Relaxed structures: P63/mcm Zr5Al3C(10-10) on Pm-3m ThTe(100)

2 cells of Zr5Al3C(10-10) on 6 of ThTe(100), with [0001] along [011]; the film is strained by −1.5% and −3.0% in the plane and +1.7% along its normal. The learned potential PET-MAD placed the film on the substrate, for up to three pairs of terminations. DFT then relaxed up to 6 Å on each side of the interface, with the rest of the substrate held and the rest of the film rigid, and the same atoms of each slab alone.

The interface (24 Al, 8 C, 18 Te, 18 Th and 40 Zr atoms), relaxed in r2SCAN+rVV10:
108
Lattice="3.852 3.852 0 -11.5559 11.5559 0 0 0 38.4" pbc="T T F"
Te -1.928 1.929 6.819
Te 1.924 1.929 6.819
Te -5.78 5.781 6.819
Te -1.928 5.781 6.819
Te -9.632 9.633 6.819
Te -5.78 9.633 6.819
Th -0.001 3.85 8.538
Th 3.851 3.85 8.538
Th -3.853 7.702 8.538
Th -0.001 7.702 8.538
Th -7.705 11.554 8.538
Th -3.853 11.554 8.538
Te -1.924 1.928 10.588
Te 1.928 1.928 10.588
Te -5.776 5.781 10.588
Te -1.924 5.78 10.588
Te -9.628 9.633 10.588
Te -5.776 9.633 10.588
Th 0 0 12.511
Th -3.811 3.892 12.527
Th 0.041 3.891 12.526
Th -3.851 7.704 12.51
Th -7.746 11.516 12.526
Th -3.892 11.516 12.524
Te -1.833 2.021 14.332
Te -1.827 5.868 14.331
Te -5.876 9.538 14.322
Te -5.869 13.385 14.322
Te -1.927 9.629 14.422
Te -9.631 13.478 14.425
Th -3.856 7.701 16.233
Th -7.704 15.398 16.247
Th -3.362 4.101 16.501
Th 0.258 4.314 16.494
Th -7.963 11.049 16.506
Th -4.343 11.292 16.496
Al -1.102 2.395 18.409
Al -1.427 6.57 18.402
Al -6.273 8.79 18.407
Al -6.597 12.969 18.409
Zr -1.926 9.604 18.75
Zr -9.629 13.457 18.761
Zr -3.851 7.671 19.356
Zr -7.704 15.383 19.393
Zr -2.698 4.364 19.896
Zr 0.538 4.977 19.896
Zr -8.243 10.376 19.899
Zr -5.006 10.99 19.895
Zr -0.738 2.384 21.472
Al 2.144 3.247 21.473
C -1.076 4.65 21.469
Al -4.421 5.987 21.456
C 0.821 6.601 21.47
Zr -1.44 6.946 21.469
Zr -6.266 8.406 21.469
C -8.527 8.75 21.47
Al -3.284 9.365 21.455
C -6.628 10.704 21.469
Al -9.849 12.107 21.474
Zr -6.967 12.97 21.472
Zr -2.656 4.41 23.108
Zr 0.576 5.015 23.112
Zr -8.282 10.336 23.112
Zr -5.05 10.941 23.108
Zr -3.852 7.678 23.922
Zr -1.925 9.602 23.871
Zr -9.63 13.456 23.922
Zr -7.703 15.38 23.871
Al -0.797 2.662 24.376
Al -1.135 6.909 24.378
Al -6.575 8.44 24.376
Al -6.913 12.687 24.378
Al -3.683 5.551 25.846
Al -9.461 11.329 25.846
Al 1.758 4.023 25.851
Al -4.02 9.801 25.851
Zr -0.962 4.787 26.304
Zr -6.74 10.565 26.304
Zr 0.962 6.715 26.355
Zr -4.816 12.493 26.355
Zr 0.3 1.605 27.103
Zr -5.478 7.383 27.103
Zr -2.223 7.966 27.104
Zr -8.001 13.744 27.104
Zr 1.58 4.181 28.749
Zr -3.504 5.392 28.746
C -3.852 7.675 28.723
C -1.927 9.6 28.719
Zr -4.197 9.959 28.749
Zr -9.282 11.17 28.746
C -9.63 13.453 28.723
C -7.705 15.378 28.719
Al -1.364 3.304 28.778
Al -0.561 6.268 28.774
Al -7.142 9.082 28.778
Al -6.339 12.046 28.774
Zr 0.3 1.606 30.329
Zr -5.478 7.384 30.329
Zr -2.216 7.967 30.33
Zr -7.994 13.745 30.33
Zr -0.959 4.794 31.222
Zr 0.959 6.705 31.173
Zr -6.737 10.572 31.222
Zr -4.819 12.483 31.173
Al 1.776 3.974 31.67
Al -3.704 5.586 31.672
Al -4.002 9.752 31.67
Al -9.482 11.364 31.672

The strained slab of P63/mcm Zr5Al3C(10-10) alone (24 Al, 8 C and 40 Zr atoms), relaxed in r2SCAN+rVV10:
72
Lattice="3.852 3.852 0 -11.5559 11.5559 0 0 0 26.88" pbc="T T F"
Al -0.874 2.63 6.87
Al -1.092 6.903 6.868
Al -6.631 8.428 6.869
Al -6.893 12.659 6.866
Zr 1.902 1.916 7.224
Zr -3.862 7.672 7.222
Zr -1.932 9.589 7.469
Zr -7.696 15.353 7.465
Zr -2.594 4.49 8.204
Zr 0.647 5.062 8.204
Zr -8.374 10.266 8.204
Zr -5.131 10.84 8.204
Zr -0.644 2.481 9.816
Al 2.263 3.34 9.773
C -0.974 4.777 9.801
Al -4.204 6.221 9.773
C 0.953 6.702 9.802
Zr -1.299 7.075 9.817
Zr -6.424 8.257 9.816
Al -3.518 9.114 9.773
C -6.753 10.554 9.799
Al -9.983 12 9.772
C -4.826 12.479 9.802
Zr -7.076 12.853 9.817
Zr -2.588 4.485 11.44
Zr 0.642 5.069 11.441
Zr -8.366 10.263 11.44
Zr -5.137 10.845 11.44
Zr -3.861 7.668 12.25
Zr -1.934 9.593 12.199
Zr -9.639 13.447 12.25
Zr -7.712 15.371 12.199
Al -0.805 2.653 12.704
Al -1.144 6.899 12.706
Al -6.583 8.431 12.704
Al -6.922 12.677 12.706
Al 1.749 4.014 14.178
Al -3.692 5.542 14.174
Al -4.029 9.792 14.178
Al -9.47 11.32 14.174
Zr -0.971 4.777 14.632
Zr -6.749 10.555 14.632
Zr 0.953 6.706 14.683
Zr -4.825 12.484 14.683
Zr 0.291 1.596 15.431
Zr -5.487 7.374 15.431
Zr -2.232 7.957 15.432
Zr -8.01 13.735 15.432
C -1.936 9.591 17.047
C -7.714 15.369 17.047
Al -1.373 3.295 17.106
Zr 1.572 4.172 17.077
Zr -3.513 5.383 17.074
Al -0.57 6.258 17.102
C -3.861 7.665 17.051
Al -7.151 9.073 17.106
Zr -4.206 9.95 17.077
Zr -9.291 11.161 17.074
Al -6.348 12.036 17.102
C -9.639 13.443 17.051
Zr 0.291 1.596 18.657
Zr -5.487 7.374 18.657
Zr -2.225 7.958 18.658
Zr -8.003 13.736 18.658
Zr -0.968 4.784 19.55
Zr 0.95 6.696 19.501
Zr -6.746 10.562 19.55
Zr -4.828 12.474 19.501
Al 1.767 3.965 19.998
Al -3.713 5.577 20
Al -4.011 9.743 19.998
Al -9.491 11.355 20

The interface (24 Al, 8 C, 18 Te, 18 Th and 40 Zr atoms), relaxed in r2SCAN+rVV10:
108
Lattice="3.852 3.852 0 -11.5559 11.5559 0 0 0 38.4" pbc="T T F"
Th 0 0.005 7.087
Th -3.852 3.857 7.087
Th 0 3.857 7.087
Th -7.704 7.709 7.087
Th -3.852 7.709 7.087
Th -7.704 11.561 7.087
Te -1.921 1.931 8.829
Te 1.931 1.931 8.829
Te -5.773 5.783 8.829
Te -1.921 5.783 8.829
Te -9.625 9.635 8.829
Te -5.773 9.635 8.829
Th 0.002 0.006 10.728
Th -3.85 3.858 10.728
Th 0.002 3.858 10.728
Th -7.702 7.71 10.728
Th -3.85 7.71 10.728
Th -7.702 11.562 10.728
Te -9.645 9.649 12.616
Te -5.759 9.62 12.616
Te -1.946 1.951 12.742
Te 1.898 1.958 12.651
Te -5.746 5.756 12.652
Te -1.901 5.762 12.742
Th -7.684 7.694 14.498
Th -7.72 11.572 14.497
Th 3.838 3.865 14.577
Th -3.834 7.697 14.578
Th -3.827 3.837 14.85
Th -0.021 3.873 14.849
Te -5.821 9.687 16.175
Te -5.73 13.43 16.175
Te -5.863 5.875 16.337
Te -9.541 13.391 16.336
Te 2.077 5.62 16.573
Te -2.074 5.94 16.574
Al 0.769 3.084 18.369
Al -0.768 8.469 18.368
Al -4.904 8.751 18.471
Al -10.503 10.505 18.471
Zr -1.925 3.852 18.637
Zr -7.704 9.633 18.596
Zr 0.002 5.776 18.684
Zr -5.772 11.553 18.657
Zr -6.434 6.438 19.576
Zr -8.971 12.819 19.576
Zr -0.693 0.694 19.659
Zr -3.157 7.006 19.659
Al -2.359 2.398 21.133
Al -1.489 5.304 21.133
Al -8.124 8.168 21.116
Al -7.279 11.091 21.116
Zr 0.625 3.239 21.187
C -4.816 6.745 21.221
Zr -0.622 8.314 21.186
C -2.893 8.666 21.223
Zr -5.151 9.019 21.219
C -10.589 12.511 21.221
Zr -6.401 14.09 21.219
C -8.66 14.442 21.223
Zr -0.668 0.677 22.844
Zr -6.437 6.446 22.823
Zr -3.182 7.023 22.844
Zr -8.968 12.81 22.823
Zr -1.924 3.853 23.636
Zr 0.003 5.777 23.584
Zr -7.702 9.63 23.636
Zr -5.775 11.555 23.584
Al 0.793 3.083 24.091
Al -0.794 8.467 24.09
Al -4.985 8.861 24.091
Al -6.572 14.245 24.09
Al 2.097 5.578 25.559
Al -2.091 5.976 25.564
Al -3.68 11.356 25.559
Al -7.869 11.754 25.564
Zr -4.811 6.739 26.017
Zr -10.589 12.517 26.017
Zr 2.89 2.89 26.069
Zr -2.888 8.668 26.069
Zr -3.549 3.558 26.817
Zr -0.295 4.141 26.817
Zr -9.327 9.336 26.817
Zr -6.073 9.919 26.817
C -1.924 3.849 28.437
C 0.002 5.775 28.433
C -7.702 9.627 28.437
C -5.776 11.553 28.433
Al 1.367 2.442 28.488
Al -5.214 5.257 28.492
Zr 2.276 5.419 28.46
Zr -2.269 6.134 28.463
Al -4.411 8.22 28.488
Al -10.992 11.035 28.492
Zr -3.502 11.197 28.46
Zr -8.047 11.912 28.463
Zr -3.549 3.558 30.043
Zr -0.288 4.142 30.044
Zr -9.327 9.336 30.043
Zr -6.066 9.92 30.044
Zr 0.969 0.968 30.935
Zr -4.809 6.746 30.935
Zr -2.891 8.658 30.886
Zr -8.669 14.436 30.886
Al 2.076 5.613 31.386
Al -2.073 5.927 31.383
Al -3.702 11.391 31.386
Al -7.851 11.705 31.383
